Relaxed structures from a DFT study of these cases:
- a layer of atomic O on the Cu(111) surface; 5.9 O atoms/nm²
- subsurface interstitial O under the Cu(111) surface
- inward diffusion of O at the Cu(111) surface
- outward diffusion of O at the Cu(111) surface
- the transition state for diffusion of O into the Cu(111) surface

They can include metastable forms, forms that only their symmetry keeps from distorting, and reference structures, such as a clean host or a free molecule. Many lattices were held, and may come from another functional. Learned potentials proposed many of the starting structures, and made any amorphous part.

A slab (54 Cu and 3 O atoms), relaxed in rev-vdW-DF2 with the first 18 atoms held:
57
Lattice="7.6515 0 0 -3.8258 6.6264 0 0 0 23.9" pbc="T T F"
Cu 0 0 5.5
Cu 2.55 0 5.5
Cu 5.101 0 5.5
Cu -1.275 2.209 5.5
Cu 1.275 2.209 5.5
Cu 3.826 2.209 5.5
Cu -2.55 4.418 5.5
Cu 0 4.418 5.5
Cu 2.55 4.418 5.5
Cu 0 1.472 7.583
Cu 2.551 1.472 7.583
Cu 5.101 1.472 7.583
Cu -1.275 3.681 7.583
Cu 1.275 3.681 7.583
Cu 3.826 3.681 7.583
Cu -2.551 5.89 7.583
Cu 0 5.89 7.583
Cu 2.55 5.89 7.583
Cu 1.273 0.738 9.665
Cu 3.829 0.738 9.665
Cu 6.376 0.733 9.665
Cu 0.003 2.947 9.665
Cu 2.55 2.941 9.665
Cu 5.098 2.947 9.665
Cu -1.275 5.15 9.665
Cu 1.272 5.155 9.665
Cu 3.828 5.155 9.665
Cu 0 0 11.752
Cu 2.552 0 11.758
Cu 5.101 0 11.752
Cu -1.276 2.21 11.758
Cu 1.276 2.209 11.752
Cu 3.826 2.209 11.752
Cu -2.55 4.417 11.752
Cu 0 4.417 11.753
Cu 2.55 4.417 11.758
Cu 0.012 1.466 13.843
Cu 2.552 1.486 13.843
Cu 5.089 1.466 13.843
Cu -1.276 3.697 13.844
Cu 1.262 3.672 13.844
Cu 3.837 3.673 13.843
Cu -2.562 5.883 13.843
Cu 0.014 5.883 13.844
Cu 2.55 5.903 13.843
Cu 6.376 0.704 15.912
Cu 1.248 0.752 15.912
Cu 3.856 0.752 15.912
Cu 2.549 2.911 15.912
Cu 0.026 2.961 15.913
Cu 5.072 2.963 15.912
Cu -1.274 5.123 15.913
Cu 1.248 5.168 15.913
Cu 3.854 5.169 15.912
O 2.551 0.002 17.059
O 6.374 2.208 17.059
O 2.552 4.416 17.059

A slab (54 Cu and 3 O atoms), relaxed in rev-vdW-DF2 with the first 18 atoms held:
57
Lattice="7.6515 0 0 -3.8258 6.6264 0 0 0 23.9" pbc="T T F"
Cu 0 0 5.5
Cu 2.55 0 5.5
Cu 5.101 0 5.5
Cu -1.275 2.209 5.5
Cu 1.275 2.209 5.5
Cu 3.826 2.209 5.5
Cu -2.55 4.418 5.5
Cu 0 4.418 5.5
Cu 2.55 4.418 5.5
Cu 0 1.472 7.583
Cu 2.551 1.472 7.583
Cu 5.101 1.472 7.583
Cu -1.275 3.681 7.583
Cu 1.275 3.681 7.583
Cu 3.826 3.681 7.583
Cu -2.551 5.89 7.583
Cu 0 5.89 7.583
Cu 2.55 5.89 7.583
Cu 1.28 0.734 9.665
Cu 3.826 0.741 9.665
Cu 6.372 0.734 9.665
Cu 2.546 2.942 9.665
Cu 5.105 2.942 9.665
Cu 0 2.951 9.665
Cu -1.279 5.151 9.665
Cu 1.279 5.151 9.665
Cu 3.826 5.158 9.665
Cu 2.551 0 11.754
Cu 5.1 0 11.754
Cu 1.276 2.209 11.754
Cu 3.825 2.208 11.754
Cu 6.375 2.209 11.754
Cu -2.55 4.416 11.754
Cu 0 4.417 11.755
Cu 2.55 4.416 11.754
Cu -3.826 6.626 11.754
Cu 0 1.472 13.822
Cu 3.826 3.68 13.823
Cu 0 5.889 13.823
Cu 2.551 1.472 13.852
Cu 5.1 1.472 13.852
Cu -1.276 3.68 13.853
Cu 1.275 3.68 13.853
Cu -2.55 5.889 13.852
Cu 2.55 5.889 13.852
Cu 1.288 0.728 15.928
Cu 3.825 0.75 15.929
Cu 6.363 0.728 15.928
Cu 2.537 2.935 15.93
Cu 5.114 2.935 15.93
Cu 0 2.96 15.93
Cu -1.289 5.145 15.93
Cu 1.288 5.145 15.93
Cu 3.825 5.167 15.929
O -0.001 1.471 17.104
O 3.826 3.68 17.105
O 0 5.889 17.105

A slab (54 Cu and 3 O atoms), relaxed in rev-vdW-DF2 with the first 18 atoms held:
57
Lattice="7.6515 0 0 -3.8258 6.6264 0 0 0 23.9" pbc="T T F"
Cu 0 0 5.5
Cu 2.55 0 5.5
Cu 5.101 0 5.5
Cu -1.275 2.209 5.5
Cu 1.275 2.209 5.5
Cu 3.826 2.209 5.5
Cu -2.55 4.418 5.5
Cu 0 4.418 5.5
Cu 2.55 4.418 5.5
Cu 0 1.472 7.583
Cu 2.551 1.472 7.583
Cu 5.101 1.472 7.583
Cu -1.275 3.681 7.583
Cu 1.275 3.681 7.583
Cu 3.826 3.681 7.583
Cu -2.551 5.89 7.583
Cu 0 5.89 7.583
Cu 2.55 5.89 7.583
Cu 1.277 0.736 9.646
Cu 3.832 0.736 9.665
Cu 6.375 0.733 9.668
Cu 0.004 2.949 9.668
Cu 2.552 2.947 9.671
Cu 5.103 2.944 9.657
Cu -1.271 5.149 9.666
Cu 1.279 5.152 9.673
Cu 3.826 5.152 9.671
Cu 0.004 0.005 11.746
Cu 2.546 0.004 11.737
Cu 1.275 2.205 11.746
Cu 3.836 2.211 11.74
Cu -2.546 4.409 11.74
Cu 6.373 2.213 11.753
Cu 0.006 4.415 11.767
Cu 2.546 4.421 11.779
Cu 1.281 6.625 11.766
Cu -0.016 1.485 13.818
Cu 2.583 1.482 13.802
Cu 3.85 3.668 13.823
Cu -2.54 5.861 13.802
Cu 0.016 5.884 13.828
Cu 5.1 1.48 13.857
Cu -1.281 3.683 13.858
Cu 1.266 3.691 13.881
Cu 2.54 5.896 13.88
Cu 1.294 0.728 15.763
Cu 2.549 2.838 15.839
Cu 3.921 5.21 15.839
Cu 3.864 0.726 15.908
Cu 6.391 0.698 15.921
Cu 0.038 2.955 15.921
Cu -1.242 5.133 15.909
Cu 1.589 4.975 16.949
Cu 4.859 3.084 16.956
O -1.225 2.18 17.115
O 0.023 5.882 17.119
O 3.221 4.032 17.213

A slab (54 Cu and 3 O atoms), relaxed in rev-vdW-DF2 with the first 18 atoms held:
57
Lattice="7.6515 0 0 -3.8258 6.6264 0 0 0 23.9" pbc="T T F"
Cu 0 0 5.5
Cu 2.55 0 5.5
Cu 5.101 0 5.5
Cu -1.275 2.209 5.5
Cu 1.275 2.209 5.5
Cu 3.826 2.209 5.5
Cu -2.55 4.418 5.5
Cu 0 4.418 5.5
Cu 2.55 4.418 5.5
Cu 0 1.472 7.583
Cu 2.551 1.472 7.583
Cu 5.101 1.472 7.583
Cu -1.275 3.681 7.583
Cu 1.275 3.681 7.583
Cu 3.826 3.681 7.583
Cu -2.551 5.89 7.583
Cu 0 5.89 7.583
Cu 2.55 5.89 7.583
Cu 1.276 0.733 9.666
Cu 3.826 0.73 9.67
Cu 6.378 0.729 9.662
Cu 0.007 2.949 9.666
Cu 2.547 2.946 9.655
Cu 5.107 2.946 9.662
Cu -1.274 5.156 9.673
Cu 1.273 5.156 9.664
Cu 3.831 5.156 9.67
Cu -1.255 2.196 11.746
Cu 1.282 2.202 11.75
Cu 3.823 2.211 11.72
Cu 0.004 4.42 11.748
Cu 2.548 4.427 11.748
Cu 2.541 0.001 11.779
Cu -2.544 4.413 11.751
Cu -3.823 6.623 11.777
Cu 1.284 6.622 11.756
Cu 2.56 1.488 13.836
Cu 5.118 1.477 13.78
Cu -1.245 3.689 13.817
Cu 1.267 3.696 13.817
Cu 3.809 3.702 13.786
Cu 0.01 5.869 13.835
Cu 0.054 1.441 13.889
Cu -2.543 5.841 13.893
Cu 2.528 5.914 13.902
Cu 4.994 2.976 15.744
Cu 3.902 0.807 15.784
Cu 0.12 2.926 15.879
Cu 2.519 2.952 15.862
Cu 3.794 5.23 15.945
Cu 1.423 0.597 15.959
Cu 6.426 0.816 15.965
Cu 1.016 5.397 16.857
Cu -1.361 4.597 17.036
O -1.369 2.707 17.114
O 2.527 4.397 17.092
O -0.685 6.305 17.096

A slab (54 Cu and 3 O atoms), relaxed in rev-vdW-DF2 with the first 18 atoms held:
57
Lattice="7.6515 0 0 -3.8258 6.6264 0 0 0 23.9" pbc="T T F"
Cu 0 0 5.5
Cu 2.55 0 5.5
Cu 5.101 0 5.5
Cu -1.275 2.209 5.5
Cu 1.275 2.209 5.5
Cu 3.826 2.209 5.5
Cu -2.55 4.418 5.5
Cu 0 4.418 5.5
Cu 2.55 4.418 5.5
Cu 0 1.472 7.583
Cu 2.551 1.472 7.583
Cu 5.101 1.472 7.583
Cu -1.275 3.681 7.583
Cu 1.275 3.681 7.583
Cu 3.826 3.681 7.583
Cu -2.551 5.89 7.583
Cu 0 5.89 7.583
Cu 2.55 5.89 7.583
Cu 1.276 0.737 9.655
Cu 3.83 0.735 9.666
Cu 6.377 0.729 9.664
Cu 0.008 2.95 9.664
Cu 2.55 2.945 9.666
Cu 5.102 2.945 9.653
Cu -1.271 5.152 9.667
Cu 1.278 5.153 9.672
Cu 3.826 5.155 9.666
Cu -1.275 2.211 11.737
Cu 3.831 2.213 11.737
Cu 5.102 4.413 11.737
Cu 0.003 0.001 11.751
Cu 2.544 0.005 11.756
Cu 1.278 2.208 11.752
Cu 0.005 4.416 11.757
Cu 2.553 4.417 11.77
Cu 1.28 6.626 11.757
Cu 0 1.477 13.824
Cu 2.576 1.497 13.831
Cu 5.103 1.463 13.824
Cu -1.263 3.69 13.824
Cu 3.841 3.675 13.833
Cu -2.556 5.862 13.831
Cu 0.02 5.882 13.825
Cu 1.274 3.693 13.865
Cu 2.543 5.891 13.865
Cu 1.29 0.733 15.802
Cu 6.402 0.664 15.924
Cu 3.853 0.758 15.89
Cu 2.549 2.901 15.903
Cu 0.08 2.968 15.925
Cu 5.09 2.956 15.874
Cu -1.278 5.127 15.889
Cu 3.866 5.184 15.903
O -1.265 2.208 17.026
Cu 1.277 5.155 16.963
O 2.84 4.255 17.183
O -0.288 6.06 17.192

A slab (54 Cu and 3 O atoms), relaxed in rev-vdW-DF2 with the first 18 atoms held:
57
Lattice="7.6515 0 0 -3.8258 6.6264 0 0 0 23.9" pbc="T T F"
Cu 0 0 5.5
Cu 2.55 0 5.5
Cu 5.101 0 5.5
Cu -1.275 2.209 5.5
Cu 1.275 2.209 5.5
Cu 3.826 2.209 5.5
Cu -2.55 4.418 5.5
Cu 0 4.418 5.5
Cu 2.55 4.418 5.5
Cu 0 1.472 7.583
Cu 2.551 1.472 7.583
Cu 5.101 1.472 7.583
Cu -1.275 3.681 7.583
Cu 1.275 3.681 7.583
Cu 3.826 3.681 7.583
Cu -2.551 5.89 7.583
Cu 0 5.89 7.583
Cu 2.55 5.89 7.583
Cu 1.277 0.737 9.673
Cu 3.83 0.735 9.669
Cu 6.383 0.734 9.672
Cu 0.007 2.946 9.672
Cu 2.553 2.945 9.654
Cu 5.104 2.944 9.659
Cu -1.267 5.158 9.661
Cu 1.275 5.159 9.665
Cu 3.829 5.159 9.663
Cu -1.267 2.204 11.746
Cu 3.827 2.211 11.735
Cu -2.54 4.422 11.728
Cu 2.544 4.422 11.743
Cu 2.564 -0.001 11.774
Cu 1.291 2.215 11.765
Cu 0.012 4.43 11.756
Cu -3.815 6.621 11.772
Cu 1.278 6.625 11.773
Cu 0.003 1.464 13.83
Cu 2.59 1.487 13.845
Cu 5.112 1.477 13.835
Cu -1.252 3.683 13.793
Cu 3.812 3.708 13.775
Cu -2.524 5.868 13.848
Cu 1.278 3.707 13.875
Cu 0.03 5.879 13.906
Cu 2.55 5.915 13.871
Cu 1.312 0.723 15.815
Cu 5.004 3.046 15.756
Cu 3.797 0.744 15.937
Cu 0.064 2.879 15.872
Cu 2.54 2.875 15.91
Cu 3.899 5.282 15.906
Cu -1.251 5.102 15.979
Cu 1.304 5.209 16.127
O 2.767 4.341 17.035
O -1.242 3.345 17.163
O 4.854 0.071 17.335
Cu 5.892 1.55 17.354

A slab (54 Cu and 3 O atoms), relaxed in rev-vdW-DF2 with the first 18 atoms held:
57
Lattice="7.6515 0 0 -3.8258 6.6264 0 0 0 23.9" pbc="T T F"
Cu 0 0 5.5
Cu 2.55 0 5.5
Cu 5.101 0 5.5
Cu -1.275 2.209 5.5
Cu 1.275 2.209 5.5
Cu 3.826 2.209 5.5
Cu -2.55 4.418 5.5
Cu 0 4.418 5.5
Cu 2.55 4.418 5.5
Cu 0 1.472 7.583
Cu 2.551 1.472 7.583
Cu 5.101 1.472 7.583
Cu -1.275 3.681 7.583
Cu 1.275 3.681 7.583
Cu 3.826 3.681 7.583
Cu -2.551 5.89 7.583
Cu 0 5.89 7.583
Cu 2.55 5.89 7.583
Cu 1.276 0.735 9.665
Cu 3.829 0.737 9.666
Cu 6.38 0.734 9.658
Cu 0.003 2.947 9.668
Cu 2.555 2.947 9.665
Cu 5.099 2.947 9.667
Cu -1.274 5.156 9.668
Cu 1.277 5.156 9.668
Cu 3.829 5.154 9.67
Cu 5.105 0.01 11.748
Cu 6.374 2.209 11.739
Cu 0.002 4.418 11.746
Cu 0.006 0.002 11.75
Cu 2.55 0.005 11.763
Cu 1.278 2.211 11.751
Cu 3.82 2.219 11.755
Cu 2.55 4.412 11.765
Cu 5.098 4.417 11.759
Cu -0.013 1.477 13.827
Cu 2.551 1.51 13.85
Cu 5.096 1.532 13.816
Cu -1.268 3.686 13.832
Cu -0.008 5.869 13.786
Cu 2.608 5.897 13.795
Cu 1.277 3.671 13.862
Cu 3.833 3.686 13.893
Cu -2.553 5.877 13.856
O 1.411 6.166 15.404
Cu 1.276 0.723 15.865
Cu 3.717 0.725 15.897
Cu 0.043 2.954 15.855
Cu -1.308 5.157 15.896
Cu 2.556 2.875 16.02
Cu 5.059 2.975 15.964
Cu 3.883 5.189 16.005
Cu 6.365 0.848 16.19
Cu 0.999 4.907 16.862
O -1.191 2.418 17.177
O 2.754 4.304 17.236

A slab (54 Cu and 3 O atoms), relaxed in rev-vdW-DF2 with the first 18 atoms held:
57
Lattice="7.6515 0 0 -3.8258 6.6264 0 0 0 23.9" pbc="T T F"
Cu 0 0 5.5
Cu 2.55 0 5.5
Cu 5.101 0 5.5
Cu -1.275 2.209 5.5
Cu 1.275 2.209 5.5
Cu 3.826 2.209 5.5
Cu -2.55 4.418 5.5
Cu 0 4.418 5.5
Cu 2.55 4.418 5.5
Cu 0 1.472 7.583
Cu 2.551 1.472 7.583
Cu 5.101 1.472 7.583
Cu -1.275 3.681 7.583
Cu 1.275 3.681 7.583
Cu 3.826 3.681 7.583
Cu -2.551 5.89 7.583
Cu 0 5.89 7.583
Cu 2.55 5.89 7.583
Cu 1.277 0.737 9.668
Cu 3.828 0.74 9.666
Cu 6.376 0.736 9.667
Cu 0.002 2.95 9.668
Cu 2.553 2.947 9.667
Cu 5.1 2.952 9.658
Cu -1.276 5.156 9.665
Cu 1.278 5.158 9.666
Cu 3.827 5.157 9.67
Cu -1.277 2.211 11.739
Cu 1.277 2.214 11.745
Cu 3.837 2.211 11.748
Cu 7.649 0.001 11.759
Cu -2.546 4.425 11.751
Cu 0.002 4.423 11.751
Cu 2.546 4.423 11.765
Cu -1.271 6.626 11.763
Cu 1.28 6.62 11.756
Cu 5.149 1.443 13.816
Cu 0.008 1.482 13.832
Cu 2.527 1.481 13.785
Cu -1.279 3.673 13.828
Cu 3.859 3.73 13.793
Cu 1.267 3.695 13.859
Cu -2.565 5.898 13.855
Cu 0.03 5.876 13.85
Cu 2.557 5.898 13.893
O 3.502 2.567 15.405
Cu 1.26 0.714 15.895
Cu 3.758 0.658 15.896
Cu 0.03 2.987 15.854
Cu -1.29 5.169 15.865
Cu 6.381 0.692 15.963
Cu 1.213 5.204 16.02
Cu 3.882 5.194 16.006
Cu 5.196 2.883 16.198
Cu 2.199 2.835 16.861
O -1.045 2.183 17.178
O 2.55 4.658 17.235

A slab (54 Cu and 3 O atoms), relaxed in rev-vdW-DF2 with the first 18 atoms held:
57
Lattice="7.6515 0 0 -3.8258 6.6264 0 0 0 23.9" pbc="T T F"
Cu 0 0 5.5
Cu 2.55 0 5.5
Cu 5.101 0 5.5
Cu -1.275 2.209 5.5
Cu 1.275 2.209 5.5
Cu 3.826 2.209 5.5
Cu -2.55 4.418 5.5
Cu 0 4.418 5.5
Cu 2.55 4.418 5.5
Cu 0 1.472 7.583
Cu 2.551 1.472 7.583
Cu 5.101 1.472 7.583
Cu -1.275 3.681 7.583
Cu 1.275 3.681 7.583
Cu 3.826 3.681 7.583
Cu -2.551 5.89 7.583
Cu 0 5.89 7.583
Cu 2.55 5.89 7.583
Cu 1.28 0.734 9.67
Cu 3.827 0.732 9.665
Cu 6.378 0.73 9.663
Cu 0.008 2.948 9.663
Cu 2.548 2.944 9.666
Cu 5.103 2.944 9.665
Cu -1.27 5.155 9.665
Cu 1.277 5.153 9.672
Cu 3.826 5.156 9.667
Cu -1.265 2.204 11.734
Cu 3.825 2.206 11.742
Cu -2.547 4.421 11.742
Cu 0.004 0.001 11.759
Cu 2.553 0 11.77
Cu 1.278 2.208 11.759
Cu 0.009 4.416 11.753
Cu 2.548 4.419 11.765
Cu 1.281 6.623 11.753
Cu 5.116 1.393 13.8
Cu 2.549 1.483 13.85
Cu -1.196 3.713 13.798
Cu 3.766 3.719 13.807
Cu -2.558 5.89 13.849
Cu 0.011 5.887 13.834
Cu 0.014 1.467 13.85
Cu 1.279 3.651 13.881
Cu 2.58 5.905 13.881
O 5.117 2.941 14.976
Cu 1.31 0.718 15.865
Cu 3.827 0.699 15.915
Cu -1.243 5.17 15.914
Cu 1.265 5.16 15.868
Cu 6.39 0.668 16.001
Cu 2.528 2.898 16.018
Cu 0.066 2.969 16.002
Cu 3.856 5.2 16.019
Cu 5.123 2.928 17.16
O -0.945 2.018 17.286
O 3.547 3.843 17.3

A slab (54 Cu and 3 O atoms), relaxed in rev-vdW-DF2 with the first 18 atoms held:
57
Lattice="7.6515 0 0 -3.8258 6.6264 0 0 0 23.9" pbc="T T F"
Cu 0 0 5.5
Cu 2.55 0 5.5
Cu 5.101 0 5.5
Cu -1.275 2.209 5.5
Cu 1.275 2.209 5.5
Cu 3.826 2.209 5.5
Cu -2.55 4.418 5.5
Cu 0 4.418 5.5
Cu 2.55 4.418 5.5
Cu 0 1.472 7.583
Cu 2.551 1.472 7.583
Cu 5.101 1.472 7.583
Cu -1.275 3.681 7.583
Cu 1.275 3.681 7.583
Cu 3.826 3.681 7.583
Cu -2.551 5.89 7.583
Cu 0 5.89 7.583
Cu 2.55 5.89 7.583
Cu 2.553 2.919 9.647
Cu 1.257 5.164 9.647
Cu 3.828 5.151 9.649
Cu 1.283 0.733 9.667
Cu 3.833 0.737 9.68
Cu 6.372 0.737 9.666
Cu 0.006 2.947 9.677
Cu 5.101 2.937 9.666
Cu -1.272 5.159 9.667
Cu 2.422 4.338 11.638
Cu 0.018 0.095 11.707
Cu -2.454 4.377 11.707
Cu 2.58 0.012 11.807
Cu 5.105 0.007 11.788
Cu -1.268 2.208 11.777
Cu 1.282 2.196 11.789
Cu 3.839 2.201 11.789
Cu -0.003 4.423 11.789
O 3.711 5.08 12.889
Cu 0.042 1.507 13.906
Cu 2.589 1.519 13.904
Cu 5.155 1.493 13.897
Cu -1.215 3.685 13.906
Cu 1.302 3.687 13.945
Cu 0.069 5.884 13.903
Cu -2.44 5.943 13.978
Cu 3.932 3.586 14.142
Cu 2.53 6.015 14.145
Cu 3.877 0.749 15.921
Cu 1.369 0.756 15.956
Cu 0.112 2.994 16.023
Cu -1.198 5.203 15.955
Cu 6.445 0.759 16.109
Cu 2.615 2.891 16.114
Cu 5.169 2.971 16.105
Cu 1.275 5.212 16.116
Cu 3.982 5.228 16.184
O -1.15 2.268 17.238
O 2.613 4.436 17.203

A slab (54 Cu and 3 O atoms), relaxed in rev-vdW-DF2 with the first 18 atoms held:
57
Lattice="7.6515 0 0 -3.8258 6.6264 0 0 0 23.9" pbc="T T F"
Cu 0 0 5.5
Cu 2.55 0 5.5
Cu 5.101 0 5.5
Cu -1.275 2.209 5.5
Cu 1.275 2.209 5.5
Cu 3.826 2.209 5.5
Cu -2.55 4.418 5.5
Cu 0 4.418 5.5
Cu 2.55 4.418 5.5
Cu 0 1.472 7.583
Cu 2.551 1.472 7.583
Cu 5.101 1.472 7.583
Cu -1.275 3.681 7.583
Cu 1.275 3.681 7.583
Cu 3.826 3.681 7.583
Cu -2.551 5.89 7.583
Cu 0 5.89 7.583
Cu 2.55 5.89 7.583
Cu 2.551 2.9 9.621
Cu 1.238 5.175 9.622
Cu 3.864 5.176 9.623
Cu 1.278 0.735 9.686
Cu 3.825 0.735 9.686
Cu 6.377 0.735 9.689
Cu 0.003 2.946 9.689
Cu 5.099 2.946 9.689
Cu -1.274 5.155 9.686
Cu 2.55 4.414 11.46
Cu 0.006 0.011 11.787
Cu 5.1 0.012 11.787
Cu -1.273 2.208 11.785
Cu 1.269 2.198 11.787
Cu 3.839 2.198 11.787
Cu -2.535 4.412 11.787
Cu -0.011 4.412 11.788
Cu -1.271 6.625 11.824
O 2.56 4.42 13.318
Cu -0.002 1.478 13.904
Cu 2.558 1.489 13.909
Cu 5.116 1.478 13.904
Cu -1.269 3.671 13.905
Cu -2.557 5.882 13.909
Cu 0.023 5.881 13.911
Cu 1.112 3.582 14.167
Cu 4.004 3.582 14.172
Cu 2.558 6.09 14.172
Cu 1.297 0.728 15.921
Cu 3.813 0.727 15.923
Cu -1.27 5.176 15.922
Cu 6.381 0.747 16.167
Cu 2.556 2.837 16.171
Cu -0.002 2.943 16.163
Cu 5.116 2.941 16.166
Cu 1.187 5.209 16.171
Cu 3.926 5.209 16.173
O 2.556 4.418 17.196
O -1.267 2.211 17.357

A slab (54 Cu and 3 O atoms), relaxed in rev-vdW-DF2 with the first 18 atoms held:
57
Lattice="7.6515 0 0 -3.8258 6.6264 0 0 0 23.9" pbc="T T F"
Cu 0 0 5.5
Cu 2.55 0 5.5
Cu 5.101 0 5.5
Cu -1.275 2.209 5.5
Cu 1.275 2.209 5.5
Cu 3.826 2.209 5.5
Cu -2.55 4.418 5.5
Cu 0 4.418 5.5
Cu 2.55 4.418 5.5
Cu 0 1.472 7.583
Cu 2.551 1.472 7.583
Cu 5.101 1.472 7.583
Cu -1.275 3.681 7.583
Cu 1.275 3.681 7.583
Cu 3.826 3.681 7.583
Cu -2.551 5.89 7.583
Cu 0 5.89 7.583
Cu 2.55 5.89 7.583
Cu 2.55 2.894 9.603
Cu 1.26 5.177 9.644
Cu 3.843 5.177 9.644
Cu 1.268 0.725 9.688
Cu 3.836 0.726 9.689
Cu 6.377 0.749 9.691
Cu 0.002 2.959 9.676
Cu 5.098 2.959 9.676
Cu -1.274 5.167 9.685
Cu 2.552 4.261 11.513
Cu 2.552 0.034 11.847
Cu 0.009 0.053 11.806
Cu 5.097 0.054 11.807
Cu 1.257 2.203 11.766
Cu 3.848 2.204 11.768
Cu -1.273 2.264 11.774
Cu -2.54 4.456 11.759
Cu -0.007 4.456 11.759
O 2.553 5.299 13.102
Cu 0.013 1.942 13.916
Cu 2.552 1.912 13.917
Cu 5.097 1.943 13.918
Cu -1.273 4.12 13.895
Cu 1.223 4.091 13.999
Cu 3.883 4.088 13.997
Cu -2.565 6.309 13.982
Cu 0.017 6.31 13.981
Cu 2.552 6.598 14.477
Cu 1.277 1.188 15.952
Cu 3.832 1.188 15.951
Cu 0.032 3.46 16.021
Cu 5.077 3.462 16.022
Cu -1.27 5.661 15.991
Cu 2.556 3.319 16.073
Cu 1.191 5.675 16.302
Cu 3.918 5.674 16.299
Cu 6.381 1.302 16.362
O -1.271 2.932 17.293
O 2.555 4.791 17.253

A slab (54 Cu and 3 O atoms), relaxed in rev-vdW-DF2 with the first 18 atoms held:
57
Lattice="7.6515 0 0 -3.8258 6.6264 0 0 0 23.9" pbc="T T F"
Cu 0 0 5.5
Cu 2.55 0 5.5
Cu 5.101 0 5.5
Cu -1.275 2.209 5.5
Cu 1.275 2.209 5.5
Cu 3.826 2.209 5.5
Cu -2.55 4.418 5.5
Cu 0 4.418 5.5
Cu 2.55 4.418 5.5
Cu 0 1.472 7.583
Cu 2.551 1.472 7.583
Cu 5.101 1.472 7.583
Cu -1.275 3.681 7.583
Cu 1.275 3.681 7.583
Cu 3.826 3.681 7.583
Cu -2.551 5.89 7.583
Cu 0 5.89 7.583
Cu 2.55 5.89 7.583
Cu 3.844 0.747 9.632
Cu 1.274 0.746 9.658
Cu 6.369 0.735 9.651
Cu 0.002 2.947 9.681
Cu 2.545 2.942 9.686
Cu 5.095 2.941 9.652
Cu -1.268 5.146 9.659
Cu 1.27 5.15 9.686
Cu 3.811 5.145 9.663
Cu 2.726 0.1 11.667
Cu 7.511 0.059 11.705
Cu 5.08 4.272 11.709
Cu 1.259 2.217 11.782
Cu 3.811 2.222 11.787
Cu 6.368 2.207 11.778
Cu -0.002 4.399 11.783
Cu 2.515 4.398 11.801
Cu 1.278 6.61 11.786
O -2.483 5.935 12.663
Cu -0.074 1.438 13.919
Cu 5.039 1.435 13.874
Cu 2.475 1.467 13.942
Cu -1.34 3.633 13.921
Cu 1.195 3.633 13.905
Cu 3.732 3.601 13.938
Cu -0.041 5.824 13.942
Cu 2.434 5.849 13.936
Cu -2.801 5.743 14.469
Cu 3.755 0.691 15.922
Cu 6.336 0.65 15.983
Cu -0.023 2.928 15.996
Cu 5.009 2.948 15.984
Cu 2.49 2.846 16.054
Cu 1.164 5.144 16.053
Cu 1.26 0.731 16.152
Cu -1.285 5.137 16.151
Cu 3.789 5.129 16.437
O 6.311 2.167 17.125
O 2.337 4.29 17.267

A slab (54 Cu and 3 O atoms), relaxed in rev-vdW-DF2 with the first 18 atoms held:
57
Lattice="7.6515 0 0 -3.8258 6.6264 0 0 0 23.9" pbc="T T F"
Cu 0 0 5.5
Cu 2.55 0 5.5
Cu 5.101 0 5.5
Cu -1.275 2.209 5.5
Cu 1.275 2.209 5.5
Cu 3.826 2.209 5.5
Cu -2.55 4.418 5.5
Cu 0 4.418 5.5
Cu 2.55 4.418 5.5
Cu 0 1.472 7.583
Cu 2.551 1.472 7.583
Cu 5.101 1.472 7.583
Cu -1.275 3.681 7.583
Cu 1.275 3.681 7.583
Cu 3.826 3.681 7.583
Cu -2.551 5.89 7.583
Cu 0 5.89 7.583
Cu 2.55 5.89 7.583
Cu 1.277 0.735 9.668
Cu 3.823 0.735 9.667
Cu 6.374 0.731 9.663
Cu 0.002 2.94 9.668
Cu 2.552 2.943 9.676
Cu 5.095 2.945 9.66
Cu -1.277 5.152 9.66
Cu 1.276 5.153 9.664
Cu 3.821 5.151 9.67
Cu 5.103 0.001 11.75
Cu 6.371 2.202 11.735
Cu 0.005 4.419 11.736
Cu 5.088 4.418 11.742
Cu 7.647 0 11.755
Cu 1.282 2.205 11.763
Cu 3.832 2.207 11.762
Cu 2.55 4.419 11.782
Cu -1.27 6.626 11.758
Cu -0.003 1.468 13.841
Cu -1.338 3.668 13.753
Cu 1.308 3.66 13.831
Cu -2.565 5.911 13.819
Cu 0.035 5.909 13.806
Cu 2.561 1.48 13.86
Cu 5.12 1.468 13.857
Cu 3.829 3.659 13.883
Cu 2.543 5.913 13.883
O -0.099 3.866 15.275
Cu 1.295 0.742 15.921
Cu 3.864 0.71 15.855
Cu 3.862 5.164 15.895
Cu -1.339 5.262 15.874
Cu 6.416 0.685 16.004
Cu 2.669 2.859 16.002
Cu 5.127 2.958 15.987
Cu 1.362 5.194 16.025
Cu 0.268 2.775 17.171
O 6.239 2.064 17.255
O 1.784 3.811 17.345

A slab (54 Cu and 3 O atoms), relaxed in rev-vdW-DF2 with the first 18 atoms held:
57
Lattice="7.6515 0 0 -3.8258 6.6264 0 0 0 23.9" pbc="T T F"
Cu 0 0 5.5
Cu 2.55 0 5.5
Cu 5.101 0 5.5
Cu -1.275 2.209 5.5
Cu 1.275 2.209 5.5
Cu 3.826 2.209 5.5
Cu -2.55 4.418 5.5
Cu 0 4.418 5.5
Cu 2.55 4.418 5.5
Cu 0 1.472 7.583
Cu 2.551 1.472 7.583
Cu 5.101 1.472 7.583
Cu -1.275 3.681 7.583
Cu 1.275 3.681 7.583
Cu 3.826 3.681 7.583
Cu -2.551 5.89 7.583
Cu 0 5.89 7.583
Cu 2.55 5.89 7.583
Cu 1.273 0.735 9.665
Cu 3.823 0.735 9.653
Cu 6.372 0.736 9.67
Cu -0.003 2.944 9.666
Cu 2.546 2.942 9.669
Cu 5.1 2.941 9.668
Cu -1.278 5.15 9.667
Cu 1.271 5.15 9.67
Cu 3.825 5.153 9.664
Cu 3.825 2.199 11.749
Cu -1.281 6.621 11.748
Cu 5.093 0 11.751
Cu 1.27 2.209 11.753
Cu 6.374 2.206 11.761
Cu -0.004 4.411 11.754
Cu 2.553 4.419 11.76
Cu 5.095 4.417 11.76
Cu 3.826 6.618 11.758
Cu 0.001 1.481 13.842
Cu 2.523 1.466 13.804
Cu 5.122 1.477 13.838
Cu -1.269 3.668 13.845
Cu 1.256 3.674 13.845
Cu 3.831 3.666 13.845
Cu -0.021 5.866 13.81
Cu 2.554 5.904 13.847
Cu -2.568 5.872 13.879
Cu 3.827 0.738 15.783
Cu 1.307 0.683 15.928
Cu 2.594 2.83 15.853
Cu 5.103 2.905 15.949
Cu -1.292 5.186 15.937
Cu 1.224 5.281 15.853
Cu 6.378 0.778 15.967
Cu 3.758 5.108 15.993
O 0.076 1.392 17.119
Cu 0.426 3.284 17.075
O -1.411 3.78 17.149
O 2.231 4.229 17.089
